Relaxed point defects in HfO2 (Pca21)

Each is one defect in a periodic cell, named by the atoms that it adds and removes. Nearby atoms may have rearranged, and its site needn't be the most stable one. Unless it was free, the lattice is the bulk crystal's, which may come from another functional.

One interstitial As atom (AsHf32O64, charge +4, atomic moments summing to 0.9 μB), loosely relaxed in r2SCAN:
97
Lattice="10.4936 0 0 5.2468 -10.0611 0 5.2468 0 -10.1195" pbc="T T T"
Hf 18.574 -6.21 -10.079
Hf 16.124 -3.794 -10.058
As 11.31 -6.476 -9.951
Hf 10.78 -3.64 -10.048
Hf 13.913 -6.166 -9.892
O 10.075 -5.414 -9.087
O 12.558 -4.813 -9.058
O 7.33 -4.805 -8.944
O 6.644 -0.188 -8.852
O 14.528 -9.852 -8.844
O 19.76 -9.896 -8.828
O 15.271 -5.206 -8.84
O 11.906 -0.225 -8.841
O 11.171 -7.799 -8.528
O 16.493 -7.863 -8.43
O 8.655 -2.198 -8.408
O 13.862 -2.209 -8.368
O 11.188 -2.825 -8.255
O 8.592 -7.227 -8.215
O 5.99 -2.784 -8.242
O 13.899 -7.251 -8.15
Hf 12.946 -8.927 -7.593
Hf 18.142 -8.889 -7.59
Hf 10.303 -1.118 -7.569
Hf 5.029 -1.176 -7.538
Hf 12.971 -3.704 -7.413
Hf 7.711 -3.632 -7.382
Hf 10.295 -6.474 -7.162
Hf 15.7 -6.453 -7.237
O 11.631 -5.123 -6.377
O 9.041 -4.935 -6.397
O 14.269 -4.917 -6.359
O 9.027 -9.853 -6.295
O 14.272 -9.845 -6.303
O 6.413 -5.092 -6.296
O 6.438 -0.153 -6.313
O 11.653 -0.142 -6.285
O 12.042 -7.685 -6.056
O 17.35 -7.682 -5.963
O 9.613 -2.235 -5.881
O 4.391 -2.21 -5.841
O 12.283 -2.773 -5.713
O 9.53 -7.319 -5.56
O 14.83 -7.281 -5.581
O 7.032 -2.757 -5.649
Hf 13.151 -6.176 -5.088
Hf 10.583 -3.815 -5.052
Hf 10.617 -8.96 -4.98
Hf 15.868 -8.927 -4.953
Hf 7.902 -6.157 -5.005
Hf 5.326 -3.797 -5.024
Hf 8.009 -1.126 -4.994
Hf 13.23 -1.13 -4.997
O 14.399 -4.809 -3.859
O 9.224 -9.858 -3.762
O 14.484 -9.893 -3.76
O 6.54 -5.205 -3.766
O 11.808 -5.219 -3.824
O 9.177 -4.807 -3.833
O 6.6 -0.185 -3.783
O 11.872 -0.151 -3.764
O 11.212 -7.87 -3.302
O 11.161 -2.875 -3.267
O 3.323 -2.178 -3.262
O 5.943 -7.862 -3.233
O 13.751 -7.18 -3.219
O 8.5 -7.133 -3.192
O 5.912 -2.878 -3.207
O 8.563 -2.186 -3.232
Hf 4.961 -6.147 -2.69
Hf 10.316 -6.163 -2.573
Hf 12.916 -8.874 -2.501
Hf 7.716 -8.839 -2.504
Hf 7.7 -3.857 -2.524
Hf 12.923 -3.88 -2.529
Hf 5.051 -1.181 -2.522
Hf 10.321 -1.232 -2.514
O 9.089 -9.858 -1.258
O 14.348 -9.889 -1.265
O 6.305 -5.26 -1.253
O 3.801 -4.907 -1.289
O 1.26 -0.22 -1.291
O 6.484 -0.208 -1.275
O 11.72 -5.251 -1.243
O 9.155 -4.787 -1.24
O 9.903 -7.307 -0.861
O 1.961 -2.796 -0.812
O 7.169 -2.826 -0.789
O 12.509 -7.929 -0.694
O 4.704 -7.277 -0.716
O 4.559 -2.122 -0.722
O 9.849 -2.131 -0.665
O 7.206 -7.895 -0.611
Hf 5.384 -9.193 -0.031
Hf 10.722 -8.953 -0.021
Hf 2.83 -1.156 -0.023
Hf 8.059 -1.193 -0.004
